Relaxed structures from a DFT study of interstitial H in amorphous In-Zn oxide (In:Zn = 1:5)

They can include metastable forms and reference structures, such as a clean host or a free molecule. Learned potentials proposed many of the starting structures, and made any amorphous part.

A periodic cell (HIn12O78Zn60, charge -1), relaxed in r2SCAN:
151
Lattice="12.2385 0 0 0 12.2385 0 0 0 12.2385" pbc="T T T"
Zn 8.816 8.19 0.03
O 11.319 3.099 0.119
Zn 7.619 3.463 0.06
Zn 6.104 6.527 0.074
O 9.436 10.058 0.062
O 2.093 1.709 0.221
Zn 6.016 9.871 0.242
Zn 10.256 4.884 0.356
O 12.09 8.713 0.415
Zn 0.857 6.681 0.477
Zn 6.444 0.27 0.613
Zn 1.135 0.093 0.695
Zn 4.183 2.07 0.677
Zn 0.899 3.176 0.677
O 1.868 4.908 0.703
In 10.092 1.563 0.932
O 6.501 2.17 0.881
O 11.441 12.123 1.138
O 4.561 0.277 1.423
O 9.002 3.769 1.409
Zn 3.701 10.766 1.359
O 11.46 5.986 1.587
Zn 1.099 9.343 1.781
O 7.051 10.955 1.753
Zn 10.937 7.912 1.875
Zn 8.835 10.187 1.909
O 2.003 7.593 2.021
O 9.012 8.157 2.025
O 4.906 9.304 2.022
O 6.067 6.241 2.084
In 4.129 7.338 2.148
O 1.949 11.047 2.162
O 4.262 3.107 2.404
Zn 2.653 4.208 2.441
Zn 7.367 2.102 2.594
O 0.953 3.246 2.696
Zn 5.574 4.462 2.691
O 9.096 1.256 2.789
Zn 7.597 7.176 2.92
Zn 11.246 11.301 2.919
Zn 11.86 4.642 2.967
O 11.77 9.374 3.027
Zn 8.872 4.52 3.088
Zn 4.451 1.178 3.17
O 3.491 5.628 3.532
In 6.068 10.353 3.517
Zn 1.71 6.689 3.743
O 9.414 10.729 3.72
O 6.329 0.903 3.847
O 7.052 3.774 3.812
Zn 1.024 1.778 3.942
O 11.696 0.634 4.069
O 10.424 3.927 4.147
H 4.606 7.809 4.05
O 2.865 0.986 4.241
Zn 10.286 2.044 4.205
O 8.678 6.098 4.205
O 7.126 8.62 4.163
Zn 2.281 11.378 4.181
Zn 8.256 0.005 4.394
O 0.26 5.708 4.546
O 4.265 10.734 4.615
Zn 0.205 8.995 4.774
Zn 3.688 8.904 4.868
Zn 6.259 2.288 5.147
Zn 10.557 5.969 5.1
O 1.926 8.117 5.081
In 9.107 9.125 5.086
Zn 4.359 5.116 5.293
O 0.767 10.793 5.343
O 10.869 7.949 5.502
O 7.041 11.071 5.5
O 9.484 0.954 5.676
O 1.198 2.573 5.711
O 4.684 3.237 5.699
In 7.747 4.842 5.71
Zn 3.082 2.259 5.795
Zn 6.232 7.851 5.771
Zn 0.979 4.495 5.863
In 11.216 11.962 5.991
O 6.014 5.937 6.155
Zn 5.204 11.56 6.23
O 2.793 5.192 6.486
O 7.465 2.938 6.583
O 4.335 8.119 6.595
Zn 2.573 7.103 6.673
O 7.888 8.434 6.728
O 9.903 10.44 6.744
O 9.487 5.465 6.763
Zn 11.796 7.922 7.223
O 5.199 0.963 7.306
Zn 8.731 1.547 7.349
Zn 1.29 10.815 7.277
O 3.173 11.006 7.289
O 0.06 4.137 7.538
In 7.838 10.537 7.502
O 0.168 0.264 7.648
Zn 0.613 2.215 7.701
Zn 5.842 2.804 7.72
Zn 8.929 7.128 7.763
O 1.145 7.036 7.935
Zn 3.369 0.529 7.994
Zn 10.361 4.234 7.963
O 2.656 2.305 8.091
Zn 3.296 4.199 8.082
O 5.803 10.662 8.116
In 4.213 9.365 8.245
O 0.194 9.569 8.196
Zn 5.782 6.232 8.26
O 8.034 0.141 8.623
O 9.889 2.47 8.604
O 5.144 4.443 8.569
O 10.491 7.755 8.7
Zn 10.477 9.781 8.691
O 7.594 6.502 9.014
In 0.721 5.374 9.151
In 5.896 0.184 9.396
O 5.2 7.817 9.37
O 8.385 9.631 9.375
Zn 1.061 8.413 9.521
O 6.5 2.206 9.607
Zn 12.164 0.1 9.706
O 2.779 9.196 9.737
O 0.39 2.005 9.832
O 11.02 4.962 9.755
Zn 7.072 8.296 9.831
O 2.413 4.48 9.851
O 3.716 0.37 9.955
Zn 8.436 2.068 9.963
O 10.741 11.11 10.092
In 2.46 2.201 10.362
Zn 10.977 3.05 10.363
Zn 5.587 3.744 10.371
Zn 8.306 5.405 10.38
Zn 10.876 6.879 10.398
O 0.611 6.925 10.715
Zn 2.839 10.989 10.713
In 8.704 11.298 10.705
O 8.982 3.708 10.911
Zn 3.982 8.223 10.995
O 1.014 11.389 11.186
O 6.599 11.474 11.193
O 4.063 3.23 11.402
O 6.627 4.947 11.455
O 8.957 0.971 11.551
Zn 3.232 5.057 11.58
O 9.47 6.501 11.637
O 6.89 8.239 11.825
O 4.115 10.014 11.835
Zn 11.452 10.407 11.873
O 4.106 6.732 12.217

A periodic cell (HIn12O78Zn60, charge -1), relaxed in HSE06:
151
Lattice="12.2385 0 0 0 12.2385 0 0 0 12.2385" pbc="T T T"
Zn 8.799 8.187 0.03
O 11.309 3.086 0.13
Zn 7.627 3.463 0.057
Zn 6.09 6.513 0.072
O 9.414 10.061 0.066
O 2.082 1.71 0.207
Zn 6.016 9.862 0.241
Zn 10.251 4.888 0.367
O 12.077 8.716 0.412
Zn 0.853 6.673 0.483
Zn 6.425 0.26 0.622
Zn 1.139 0.08 0.679
Zn 4.161 2.069 0.672
Zn 0.892 3.173 0.688
O 1.868 4.9 0.705
In 10.101 1.542 0.904
O 6.518 2.157 0.877
O 11.444 12.116 1.133
O 4.551 0.28 1.423
O 8.983 3.801 1.408
Zn 3.71 10.759 1.369
O 11.463 5.982 1.593
Zn 1.09 9.33 1.781
O 7.024 10.938 1.774
Zn 10.931 7.912 1.869
Zn 8.811 10.17 1.916
O 2.007 7.588 2.024
O 9.003 8.146 2.014
O 4.894 9.282 2.029
O 6.058 6.245 2.081
In 4.122 7.327 2.143
O 1.95 11.035 2.151
O 4.271 3.108 2.39
Zn 2.663 4.206 2.438
Zn 7.387 2.105 2.585
O 9.121 1.263 2.75
O 0.962 3.248 2.702
Zn 5.587 4.458 2.68
Zn 7.598 7.17 2.931
Zn 11.245 11.307 2.923
Zn 11.866 4.641 2.982
O 11.765 9.377 3.023
Zn 8.883 4.503 3.105
Zn 4.47 1.183 3.167
O 3.494 5.631 3.531
In 6.055 10.302 3.521
O 9.405 10.725 3.722
O 7.058 3.783 3.81
Zn 1.72 6.69 3.755
O 6.354 0.926 3.856
Zn 1.032 1.789 3.958
H 4.611 7.804 4.047
O 11.704 0.634 4.079
O 10.432 3.914 4.148
O 2.877 0.986 4.24
Zn 10.282 2.029 4.188
O 8.677 6.091 4.212
O 7.138 8.612 4.175
Zn 2.278 11.386 4.167
Zn 8.239 12.234 4.396
O 0.255 5.714 4.554
O 4.267 10.726 4.604
Zn 0.192 9.006 4.772
Zn 3.677 8.9 4.877
Zn 6.266 2.328 5.135
Zn 10.551 5.988 5.104
O 1.913 8.123 5.085
In 9.101 9.149 5.107
Zn 4.359 5.128 5.311
O 0.757 10.801 5.336
O 10.856 7.971 5.512
O 7.032 11.05 5.497
O 9.479 0.946 5.662
O 1.214 2.584 5.718
O 4.683 3.247 5.692
In 7.754 4.856 5.716
Zn 3.093 2.252 5.793
Zn 6.24 7.854 5.788
Zn 0.984 4.502 5.875
In 11.212 11.971 5.991
O 6.029 5.941 6.161
Zn 5.206 11.562 6.222
O 2.796 5.204 6.499
O 7.468 2.961 6.578
O 4.33 8.127 6.6
Zn 2.561 7.111 6.678
O 7.893 8.453 6.736
O 9.894 10.462 6.742
O 9.485 5.471 6.766
Zn 11.786 7.928 7.24
O 5.196 0.964 7.295
Zn 8.733 1.556 7.332
Zn 1.284 10.82 7.262
O 3.17 11.001 7.295
O 0.071 4.142 7.549
In 7.83 10.548 7.507
O 0.156 0.265 7.637
Zn 0.625 2.217 7.707
Zn 5.851 2.799 7.718
Zn 8.928 7.135 7.769
O 1.135 7.033 7.94
Zn 3.392 0.517 8.016
Zn 10.374 4.239 7.963
O 2.661 2.292 8.1
Zn 3.292 4.189 8.086
O 5.8 10.672 8.123
In 4.22 9.372 8.239
O 0.195 9.572 8.194
Zn 5.792 6.219 8.277
O 8.026 0.146 8.606
O 9.886 2.475 8.588
O 5.14 4.435 8.569
O 10.483 7.771 8.71
Zn 10.477 9.796 8.687
O 7.6 6.503 9.021
In 0.722 5.379 9.155
In 5.909 0.183 9.398
O 5.201 7.825 9.356
O 8.373 9.65 9.371
Zn 1.077 8.415 9.513
O 6.502 2.195 9.6
Zn 12.162 0.093 9.704
O 2.795 9.197 9.726
O 0.393 1.999 9.836
O 2.398 4.476 9.847
O 11.032 4.966 9.755
Zn 7.071 8.298 9.824
Zn 8.443 2.063 9.95
O 3.733 0.372 9.966
O 10.734 11.107 10.101
In 2.455 2.196 10.357
Zn 10.976 3.057 10.364
Zn 5.584 3.727 10.367
Zn 8.306 5.411 10.402
Zn 10.887 6.882 10.397
O 0.619 6.927 10.714
Zn 2.851 10.983 10.709
In 8.703 11.292 10.709
O 8.983 3.7 10.9
Zn 3.996 8.224 10.986
O 1.024 11.385 11.174
O 6.607 11.482 11.192
O 4.051 3.221 11.387
O 6.621 4.937 11.449
O 8.984 0.961 11.525
Zn 3.217 5.048 11.575
O 9.479 6.508 11.634
O 6.878 8.229 11.816
O 4.119 10.009 11.842
Zn 11.436 10.414 11.883
O 4.098 6.728 12.213

A periodic cell (HIn12O78Zn60, charge -1), relaxed in r2SCAN:
151
Lattice="12.2385 0 0 0 12.2385 0 0 0 12.2385" pbc="T T T"
Zn 7.587 3.43 0.024
O 4.097 6.724 0.03
O 11.315 3.11 0.115
Zn 6.093 6.513 0.078
O 9.332 10.118 0.083
O 2.09 1.716 0.229
Zn 10.222 4.886 0.321
O 12.073 8.749 0.403
Zn 0.861 6.646 0.488
Zn 1.138 0.09 0.69
Zn 6.372 0.196 0.714
Zn 4.176 2.074 0.687
Zn 0.892 3.18 0.681
O 1.886 4.894 0.715
In 10.095 1.557 0.887
O 6.506 2.104 0.855
O 11.437 12.108 1.103
O 4.509 0.268 1.443
O 8.962 3.767 1.375
Zn 3.715 10.747 1.392
O 11.451 5.963 1.56
Zn 10.951 7.9 1.841
Zn 1.084 9.334 1.788
O 6.785 10.686 1.764
O 9.039 8.09 1.912
Zn 8.686 10.084 1.948
O 1.964 7.571 2.044
H 4.361 9.277 1.964
O 6.082 6.244 2.075
O 1.932 11.047 2.138
In 4.109 7.309 2.233
O 4.282 3.112 2.406
Zn 2.665 4.202 2.457
Zn 7.385 2.125 2.565
O 9.086 1.224 2.711
O 0.959 3.255 2.698
Zn 5.593 4.467 2.675
Zn 11.839 4.627 2.948
Zn 7.673 7.117 2.867
Zn 11.169 11.294 2.878
O 11.739 9.37 3.026
Zn 8.896 4.486 3.069
Zn 4.458 1.155 3.202
O 3.479 5.648 3.556
In 5.967 10.104 3.636
O 9.375 10.752 3.678
O 6.356 0.923 3.825
O 7.057 3.774 3.796
Zn 1.672 6.685 3.769
Zn 0.976 1.792 3.939
O 11.675 0.61 4.048
O 4.905 8.207 4.01
O 10.429 3.863 4.12
O 7.429 8.63 4.056
Zn 2.219 11.429 4.144
O 2.83 1.03 4.21
Zn 10.237 1.988 4.159
O 8.715 6.054 4.188
Zn 8.162 12.195 4.379
O 0.232 5.675 4.544
O 4.19 10.844 4.611
Zn 0.19 9.006 4.767
Zn 6.257 2.313 5.112
Zn 10.558 5.964 5.096
O 1.869 8.086 5.125
Zn 3.521 9.066 5.091
In 9.176 9.132 5.101
Zn 4.346 5.112 5.305
O 0.754 10.798 5.345
Zn 6.213 7.794 5.55
O 10.891 7.935 5.52
O 6.946 11.014 5.49
O 9.426 0.911 5.634
O 1.16 2.541 5.726
O 4.668 3.221 5.692
In 7.756 4.834 5.699
Zn 3.051 2.262 5.788
Zn 0.944 4.465 5.866
In 11.19 11.966 5.976
O 6.012 5.921 6.12
Zn 5.16 11.594 6.224
O 2.76 5.147 6.478
O 7.451 2.934 6.567
Zn 2.549 7.055 6.718
O 4.243 8.07 6.679
O 7.817 8.415 6.688
O 9.88 10.435 6.743
O 9.489 5.46 6.751
Zn 11.806 7.886 7.239
O 5.163 0.966 7.316
Zn 8.711 1.528 7.318
Zn 1.255 10.806 7.283
O 3.142 10.975 7.316
In 7.779 10.484 7.484
O 0.127 0.244 7.649
O 0.056 4.123 7.554
Zn 0.584 2.196 7.715
Zn 5.808 2.822 7.678
Zn 8.887 7.132 7.717
Zn 3.338 0.505 8.008
Zn 10.356 4.236 7.959
O 1.131 7.006 7.985
O 2.63 2.282 8.103
Zn 3.264 4.177 8.085
O 5.768 10.664 8.149
Zn 5.738 6.264 8.19
O 0.188 9.54 8.209
In 4.196 9.345 8.29
O 5.115 4.462 8.537
O 8.015 0.112 8.584
O 9.876 2.463 8.561
O 10.453 7.736 8.675
Zn 10.464 9.756 8.678
O 7.562 6.474 8.966
In 0.713 5.341 9.184
In 5.89 0.212 9.371
O 5.185 7.798 9.406
O 8.363 9.621 9.372
O 6.496 2.23 9.564
Zn 1.05 8.403 9.556
Zn 12.165 0.073 9.716
O 0.374 1.984 9.838
O 11.008 4.939 9.76
Zn 7.073 8.25 9.793
O 2.77 9.181 9.806
Zn 8.423 2.103 9.911
O 2.412 4.458 9.872
O 3.724 0.359 9.968
O 10.753 11.062 10.096
Zn 5.564 3.761 10.328
In 2.45 2.185 10.371
Zn 10.957 3.021 10.359
Zn 8.268 5.404 10.354
Zn 10.861 6.864 10.367
O 0.588 6.906 10.742
Zn 2.856 10.981 10.735
In 8.719 11.332 10.65
O 8.963 3.719 10.893
Zn 3.966 8.186 11.028
O 1.036 11.4 11.18
O 6.628 11.557 11.197
O 9.066 1.003 11.434
O 4.074 3.212 11.396
O 6.601 4.934 11.447
Zn 3.25 5.036 11.597
O 9.441 6.502 11.588
O 6.885 8.214 11.796
O 4.17 10.005 11.871
Zn 11.4 10.436 11.914
Zn 8.839 8.217 12.188
Zn 6.092 9.92 12.202

A periodic cell (HIn12O78Zn60, charge -1), relaxed in HSE06:
151
Lattice="12.2385 0 0 0 12.2385 0 0 0 12.2385" pbc="T T T"
Zn 7.596 3.439 0.026
O 4.088 6.72 0.026
O 11.301 3.099 0.13
Zn 6.077 6.5 0.074
O 9.31 10.118 0.087
O 2.076 1.717 0.214
Zn 10.218 4.899 0.342
O 12.064 8.749 0.402
Zn 0.859 6.64 0.493
Zn 1.14 0.076 0.671
Zn 6.359 0.2 0.7
Zn 4.152 2.076 0.679
Zn 0.882 3.178 0.693
O 1.882 4.887 0.715
In 10.106 1.53 0.856
O 6.524 2.1 0.854
O 11.44 12.1 1.099
O 4.506 0.275 1.437
O 8.933 3.83 1.375
Zn 3.717 10.75 1.391
O 11.458 5.965 1.572
Zn 10.945 7.904 1.839
Zn 1.078 9.322 1.788
O 6.764 10.678 1.78
O 9.032 8.085 1.911
O 1.975 7.568 2.048
H 4.383 9.253 1.961
Zn 8.665 10.072 1.957
O 6.074 6.25 2.071
O 1.935 11.037 2.129
In 4.109 7.302 2.232
O 4.289 3.115 2.39
Zn 2.673 4.204 2.451
Zn 7.403 2.121 2.559
O 9.118 1.249 2.67
O 0.968 3.258 2.705
Zn 5.608 4.464 2.663
Zn 7.672 7.117 2.881
Zn 11.169 11.302 2.884
Zn 11.847 4.627 2.967
O 11.737 9.374 3.023
Zn 8.902 4.47 3.094
Zn 4.472 1.164 3.191
O 3.483 5.649 3.555
In 5.963 10.083 3.642
O 9.367 10.756 3.68
O 6.377 0.935 3.831
O 7.061 3.777 3.796
Zn 1.681 6.685 3.779
Zn 0.988 1.801 3.954
O 4.918 8.196 4.007
O 11.686 0.611 4.059
Zn 10.239 1.977 4.146
O 10.435 3.856 4.124
O 7.439 8.636 4.066
Zn 2.225 11.43 4.132
O 2.843 1.027 4.208
O 8.706 6.049 4.201
Zn 8.151 12.184 4.401
O 0.228 5.683 4.555
O 4.189 10.827 4.598
Zn 0.182 9.015 4.765
Zn 6.264 2.342 5.102
Zn 10.55 5.981 5.101
O 1.861 8.093 5.123
Zn 3.532 9.045 5.088
In 9.169 9.15 5.114
Zn 4.346 5.118 5.322
O 0.747 10.806 5.338
O 10.878 7.957 5.525
O 6.932 10.999 5.493
O 9.428 0.906 5.625
Zn 6.225 7.794 5.559
O 1.177 2.551 5.732
O 4.669 3.226 5.686
In 7.759 4.843 5.708
Zn 3.063 2.254 5.785
Zn 0.95 4.472 5.878
In 11.19 11.972 5.975
O 6.025 5.924 6.126
Zn 5.149 11.584 6.223
O 2.763 5.158 6.489
O 7.453 2.95 6.562
Zn 2.533 7.063 6.719
O 4.232 8.073 6.685
O 7.824 8.432 6.693
O 9.871 10.455 6.736
O 9.484 5.463 6.755
O 5.16 0.962 7.307
Zn 8.712 1.534 7.306
Zn 11.793 7.896 7.252
Zn 1.253 10.809 7.268
O 3.143 10.972 7.321
In 7.771 10.489 7.489
O 0.118 0.245 7.64
O 0.063 4.126 7.564
Zn 0.595 2.197 7.721
Zn 5.815 2.814 7.676
Zn 8.887 7.137 7.724
Zn 3.359 0.496 8.031
Zn 10.365 4.235 7.958
O 1.117 7.003 7.986
O 2.633 2.271 8.116
Zn 3.259 4.169 8.092
Zn 5.751 6.246 8.208
O 0.191 9.545 8.206
O 5.764 10.665 8.156
In 4.202 9.345 8.283
O 9.871 2.465 8.549
O 5.111 4.449 8.536
O 8.006 0.11 8.57
O 10.447 7.754 8.683
Zn 10.465 9.771 8.672
O 7.57 6.473 8.973
In 0.71 5.348 9.185
In 5.9 0.207 9.367
O 5.184 7.801 9.393
O 8.351 9.634 9.367
Zn 1.065 8.404 9.545
O 6.497 2.213 9.558
Zn 12.161 0.068 9.715
O 0.372 1.981 9.844
O 11.016 4.945 9.758
Zn 7.071 8.248 9.787
O 2.786 9.179 9.793
Zn 8.428 2.093 9.903
O 2.393 4.457 9.867
O 3.738 0.361 9.979
O 10.744 11.06 10.104
Zn 5.563 3.74 10.325
In 2.441 2.183 10.366
Zn 10.953 3.034 10.363
Zn 8.273 5.408 10.376
Zn 10.872 6.869 10.365
O 0.596 6.909 10.739
Zn 2.865 10.975 10.725
In 8.714 11.319 10.653
O 8.964 3.706 10.883
Zn 3.982 8.188 11.021
O 1.045 11.396 11.165
O 6.629 11.553 11.192
O 9.072 0.985 11.42
O 4.059 3.206 11.379
O 6.595 4.927 11.435
Zn 3.233 5.03 11.591
O 9.453 6.511 11.586
O 6.871 8.207 11.786
O 4.168 9.999 11.877
Zn 11.382 10.435 11.922
Zn 8.814 8.212 12.197
Zn 6.092 9.917 12.211

A periodic cell (HIn12O78Zn60, charge -1), relaxed in r2SCAN:
151
Lattice="12.2385 0 0 0 12.2385 0 0 0 12.2385" pbc="T T T"
Zn 7.618 3.371 0.029
Zn 6.074 9.905 0.024
O 9.298 10.114 0.046
O 11.337 3.063 0.125
Zn 6.16 6.48 0.058
O 2.092 1.696 0.188
Zn 10.215 4.83 0.3
O 11.915 8.71 0.28
Zn 0.826 6.563 0.428
Zn 1.153 0.044 0.62
Zn 6.352 0.216 0.664
Zn 4.133 2.038 0.688
Zn 0.909 3.144 0.697
O 1.91 4.863 0.71
In 10.087 1.541 0.926
O 6.476 2.113 0.882
O 11.406 12.091 1.061
O 8.99 3.688 1.396
O 4.503 0.217 1.453
O 11.427 5.928 1.526
Zn 3.646 10.679 1.548
Zn 1.013 9.3 1.601
O 6.859 10.759 1.725
Zn 10.875 7.854 1.775
O 1.904 7.529 1.869
O 8.957 8.131 1.946
Zn 8.752 10.148 1.914
O 1.812 10.986 1.938
In 4.015 7.234 1.952
O 6.025 6.272 2.062
O 4.265 3.106 2.402
Zn 2.668 4.197 2.469
Zn 7.373 2.086 2.582
O 0.962 3.254 2.707
Zn 5.576 4.469 2.676
O 9.091 1.216 2.797
O 4.399 9.129 2.767
Zn 11.824 4.611 2.937
Zn 7.59 7.165 2.897
O 11.717 9.297 2.922
Zn 11.317 11.249 2.85
Zn 8.89 4.497 3.049
Zn 4.431 1.144 3.179
O 3.529 5.723 3.496
Zn 1.656 6.677 3.623
In 6.054 10.387 3.626
O 9.417 10.698 3.68
O 6.321 0.873 3.839
O 7.051 3.761 3.773
Zn 1.002 1.768 3.933
O 11.724 0.559 4.049
O 10.413 3.881 4.131
O 7.125 8.615 4.135
O 2.843 1.068 4.227
Zn 10.33 1.995 4.204
O 8.699 6.08 4.157
Zn 8.325 0.009 4.375
O 0.237 5.715 4.484
Zn 0.169 8.905 4.64
Zn 3.603 9.059 4.604
O 4.318 10.9 4.809
O 1.943 8.116 4.905
Zn 2.366 11.605 4.949
Zn 6.229 2.309 5.099
Zn 10.565 5.979 5.084
In 9.122 9.124 5.078
Zn 4.383 5.169 5.301
O 0.663 10.626 5.416
O 10.873 7.94 5.522
O 7.134 11.081 5.499
O 9.543 0.915 5.684
O 1.161 2.616 5.707
O 4.677 3.267 5.683
In 7.805 4.794 5.667
Zn 6.317 7.81 5.749
Zn 3.05 2.332 5.802
Zn 0.992 4.547 5.823
In 11.215 11.841 5.96
O 6.086 5.882 6.138
O 4.431 8.091 6.139
Zn 5.368 11.688 6.255
O 7.486 2.894 6.532
O 2.795 5.27 6.455
Zn 2.561 7.204 6.567
O 9.506 5.461 6.74
O 7.92 8.41 6.72
O 9.886 10.403 6.78
O 2.434 11.815 6.935
Zn 1.62 10.088 7.147
H 1.002 0.102 7.338
Zn 8.756 1.523 7.333
Zn 11.786 7.958 7.263
O 5.244 1.018 7.358
O 0.051 4.255 7.502
In 7.803 10.491 7.509
O 0.072 0.414 7.606
Zn 0.608 2.374 7.722
Zn 5.9 2.853 7.71
Zn 8.966 7.106 7.752
O 1.181 7.119 7.918
Zn 10.367 4.27 7.988
In 4.135 9.216 7.986
O 5.669 10.654 8.038
Zn 3.431 0.652 8.054
O 2.649 2.426 8.113
Zn 3.294 4.293 8.073
Zn 5.845 6.175 8.184
O 0.199 9.613 8.297
O 8.009 0.109 8.597
O 9.886 2.493 8.585
O 5.149 4.436 8.571
O 10.486 7.767 8.732
Zn 10.461 9.787 8.721
O 7.621 6.468 8.991
In 0.739 5.454 9.121
O 5.199 7.793 9.181
In 5.903 0.205 9.373
O 8.342 9.637 9.384
O 6.547 2.226 9.602
Zn 1.124 8.486 9.608
Zn 12.223 0.074 9.717
Zn 7.055 8.255 9.742
O 0.391 2.011 9.802
O 11.059 4.981 9.775
O 2.883 9.249 9.763
Zn 8.47 2.12 9.946
O 2.404 4.522 9.851
O 3.757 0.36 9.973
O 10.716 11.16 10.082
In 2.451 2.234 10.351
Zn 11.022 3.065 10.368
Zn 5.583 3.73 10.368
Zn 8.323 5.404 10.379
Zn 10.912 6.92 10.446
O 0.657 6.941 10.716
In 8.68 11.358 10.662
Zn 2.944 10.959 10.793
O 9.04 3.733 10.937
Zn 4.06 8.187 10.889
O 1.07 11.373 11.091
O 6.57 11.512 11.175
O 4.071 3.205 11.398
O 8.929 1.012 11.535
O 6.66 4.895 11.457
Zn 3.237 5.027 11.553
O 9.454 6.518 11.62
O 6.847 8.205 11.738
Zn 11.35 10.462 11.88
O 4.153 6.69 12.108
O 4.142 9.85 12.064
Zn 8.793 8.223 12.191

A periodic cell (HIn12O78Zn60, charge -1), relaxed in HSE06:
151
Lattice="12.2385 0 0 0 12.2385 0 0 0 12.2385" pbc="T T T"
Zn 7.622 3.374 0.031
Zn 6.09 9.903 0.025
O 9.268 10.122 0.047
O 11.328 3.051 0.131
Zn 6.151 6.468 0.064
O 2.084 1.701 0.173
Zn 10.213 4.83 0.301
O 11.891 8.721 0.271
Zn 0.826 6.548 0.428
Zn 1.151 0.035 0.594
Zn 6.333 0.209 0.664
Zn 4.113 2.037 0.682
Zn 0.9 3.139 0.703
O 1.911 4.851 0.712
In 10.081 1.532 0.903
O 6.496 2.1 0.881
O 11.401 12.098 1.06
O 8.985 3.702 1.391
O 4.497 0.222 1.454
O 11.43 5.922 1.531
Zn 1.005 9.286 1.584
Zn 3.652 10.673 1.55
Zn 10.874 7.856 1.766
O 6.838 10.748 1.754
O 1.908 7.518 1.863
O 8.954 8.12 1.931
Zn 8.733 10.131 1.92
O 1.814 10.97 1.896
In 4.01 7.226 1.959
O 6.022 6.276 2.067
O 4.276 3.106 2.386
Zn 2.676 4.189 2.465
Zn 7.38 2.081 2.582
O 0.969 3.252 2.708
Zn 5.581 4.47 2.68
O 9.105 1.217 2.768
O 4.399 9.103 2.783
Zn 7.605 7.155 2.905
O 11.721 9.301 2.914
Zn 11.327 11.257 2.851
Zn 11.829 4.604 2.951
Zn 8.904 4.464 3.064
Zn 4.447 1.145 3.176
O 3.534 5.718 3.489
Zn 1.66 6.676 3.627
In 6.045 10.338 3.64
O 9.415 10.692 3.678
O 7.058 3.765 3.772
O 6.338 0.892 3.857
Zn 1.014 1.78 3.952
O 11.74 0.557 4.064
O 10.422 3.855 4.13
O 7.155 8.607 4.138
O 2.855 1.068 4.222
Zn 10.328 1.969 4.194
O 8.707 6.059 4.156
Zn 8.316 0 4.371
O 0.231 5.716 4.489
Zn 0.171 8.928 4.636
Zn 3.612 9.035 4.637
O 4.318 10.889 4.808
O 1.932 8.111 4.895
Zn 2.367 11.62 4.977
Zn 6.226 2.341 5.097
Zn 10.563 6.01 5.084
In 9.123 9.155 5.097
Zn 4.387 5.198 5.341
O 0.661 10.63 5.427
O 10.863 7.968 5.519
O 7.13 11.053 5.488
O 9.54 0.896 5.673
O 1.182 2.643 5.71
O 4.669 3.282 5.68
In 7.828 4.788 5.67
Zn 3.059 2.313 5.807
Zn 1.003 4.568 5.846
Zn 6.347 7.794 5.753
In 11.227 11.845 5.971
O 6.128 5.863 6.145
O 4.468 8.028 6.101
Zn 5.378 11.664 6.257
O 7.489 2.904 6.531
O 2.799 5.299 6.479
Zn 2.541 7.237 6.581
O 9.511 5.467 6.738
O 7.937 8.424 6.722
O 9.877 10.425 6.778
O 2.324 11.947 6.93
Zn 1.69 10.105 7.155
H 0.982 0.137 7.326
O 5.233 1.004 7.347
Zn 8.763 1.52 7.32
Zn 11.779 7.996 7.267
O 0.06 4.255 7.518
In 7.799 10.49 7.516
O 0.034 0.439 7.605
Zn 0.625 2.377 7.723
Zn 5.901 2.839 7.709
Zn 8.971 7.111 7.76
O 1.141 7.103 7.917
Zn 10.379 4.271 7.986
In 4.107 9.21 7.966
O 5.674 10.64 8.04
Zn 3.431 0.644 8.066
O 2.661 2.434 8.143
Zn 3.295 4.298 8.087
Zn 5.855 6.169 8.189
O 0.208 9.635 8.279
O 7.998 0.105 8.583
O 9.867 2.502 8.575
O 5.154 4.43 8.568
O 10.48 7.794 8.736
Zn 10.475 9.812 8.716
O 7.627 6.47 8.996
In 0.73 5.458 9.131
O 5.191 7.798 9.155
In 5.903 0.188 9.365
O 8.326 9.649 9.384
O 6.538 2.204 9.595
Zn 1.135 8.481 9.576
Zn 12.217 0.074 9.698
Zn 7.039 8.258 9.727
O 0.395 2.018 9.809
O 11.058 4.987 9.775
O 2.882 9.216 9.814
Zn 8.465 2.117 9.938
O 2.392 4.539 9.851
O 3.771 0.345 9.97
O 10.702 11.167 10.091
In 2.447 2.232 10.345
Zn 11.019 3.07 10.367
Zn 5.583 3.712 10.36
Zn 8.321 5.412 10.399
Zn 10.915 6.931 10.44
O 0.65 6.94 10.717
In 8.673 11.355 10.659
Zn 2.943 10.937 10.783
O 9.035 3.727 10.929
Zn 4.075 8.181 10.901
O 1.073 11.388 11.068
O 6.574 11.516 11.174
O 4.061 3.197 11.381
O 8.944 1.003 11.515
O 6.651 4.887 11.453
Zn 3.228 5.019 11.554
O 9.462 6.525 11.618
O 6.836 8.194 11.725
Zn 11.327 10.475 11.885
O 4.152 6.682 12.128
O 4.165 9.848 12.08
Zn 8.777 8.224 12.185
